Relaxed structures: W(110) on HfSiO4(101) (zircon structure)

The metal film is strained to fit the substrate, and the learned potential PET-MAD placed it. DFT then relaxed the substrate's upper half and the film's two nearest planes, with the rest of the film rigid.

The substrate's slab alone (12 Hf, 48 O and 12 Si atoms), relaxed in r2SCAN+rVV10:
72
Lattice="5.5184 0 0 0.684 15.8336 0 0 0 27.1291" pbc="T T F"
O 4.933 0.012 5.5
O 1.772 3.197 5.501
O 3.321 5.29 5.5
O 5.679 8.475 5.501
O 1.71 10.568 5.5
O 4.067 13.753 5.501
Hf 0.787 1.461 5.626
Hf 4.694 6.739 5.626
Hf 3.083 12.017 5.626
O 4.683 2.662 5.895
O 3.071 7.94 5.895
O 1.46 13.218 5.895
Si 2.073 4.594 6.246
Si 0.461 9.872 6.246
Si 4.369 15.15 6.246
O 2.343 0.309 6.289
O 0.731 5.587 6.289
O 4.638 10.865 6.289
Si 4.738 2.62 7.476
Si 3.127 7.898 7.476
Si 1.516 13.176 7.476
O 0.556 1.631 7.64
O 4.463 6.909 7.64
O 2.851 12.187 7.64
O 2.191 4.507 7.919
O 0.579 9.785 7.919
O 4.486 15.063 7.919
O 3.47 2.039 8.279
O 4.924 4.003 8.279
O 1.858 7.317 8.279
O 3.313 9.281 8.279
O 5.765 12.595 8.279
O 1.701 14.559 8.279
Hf 2.064 0.515 8.593
Hf 0.452 5.793 8.593
Hf 4.359 11.071 8.593
Hf 3.125 3.814 9.654
Hf 1.514 9.092 9.654
Hf 5.421 14.37 9.654
O 0.3 0.299 9.977
O 1.755 2.265 9.977
O 4.207 5.577 9.977
O 5.662 7.543 9.977
O 2.595 10.855 9.977
O 4.05 12.821 9.977
O 1.421 5.075 10.364
O 5.328 10.353 10.364
O 3.717 15.631 10.364
O 4.656 2.681 10.62
O 3.045 7.959 10.62
O 1.433 13.237 10.62
Si 0.475 1.691 10.771
Si 4.382 6.969 10.771
Si 2.771 12.246 10.771
O 2.875 3.998 11.986
Si 1.54 4.987 12.047
O 1.264 9.276 11.986
Si 5.446 10.265 12.047
O 5.171 14.554 11.986
Si 3.835 15.543 12.047
O 0.538 1.644 12.353
O 4.445 6.921 12.353
O 2.834 12.199 12.353
Hf 4.435 2.844 12.629
Hf 2.824 8.122 12.629
Hf 1.212 13.4 12.629
O 3.449 1.109 12.783
O 0.287 4.293 12.782
O 1.838 6.387 12.783
O 4.194 9.571 12.782
O 5.745 11.665 12.783
O 2.583 14.849 12.782

The strained film alone (48 W atoms), relaxed in r2SCAN+rVV10:
48
Lattice="5.5184 0 0 0.684 15.8336 0 0 0 27.1291" pbc="T T F"
W 1.989 1.064 15.187
W 4.748 1.064 15.187
W 0.264 3.703 15.187
W 3.023 3.703 15.187
W 1.297 6.342 15.187
W 4.056 6.342 15.187
W 2.331 8.981 15.187
W 5.09 8.981 15.187
W 0.605 11.62 15.187
W 3.365 11.62 15.187
W 1.639 14.259 15.187
W 4.398 14.259 15.187
W 1.126 2.382 17.309
W 3.886 2.382 17.309
W 2.16 5.021 17.309
W 4.919 5.021 17.309
W 0.435 7.66 17.309
W 3.194 7.66 17.309
W 1.469 10.299 17.309
W 4.228 10.299 17.309
W 2.502 12.938 17.309
W 5.261 12.938 17.309
W 0.777 15.577 17.309
W 3.536 15.577 17.309
W 1.99 1.063 19.534
W 4.749 1.063 19.534
W 0.264 3.702 19.534
W 3.023 3.702 19.534
W 1.298 6.341 19.534
W 4.057 6.341 19.534
W 2.332 8.98 19.534
W 5.091 8.98 19.534
W 0.606 11.619 19.534
W 3.365 11.619 19.534
W 1.64 14.258 19.534
W 4.399 14.258 19.534
W 1.127 2.382 21.77
W 3.886 2.382 21.77
W 2.161 5.021 21.77
W 4.92 5.021 21.77
W 0.435 7.66 21.77
W 3.194 7.66 21.77
W 1.469 10.299 21.77
W 4.228 10.299 21.77
W 2.502 12.938 21.77
W 5.262 12.938 21.77
W 0.777 15.577 21.77
W 3.536 15.577 21.77
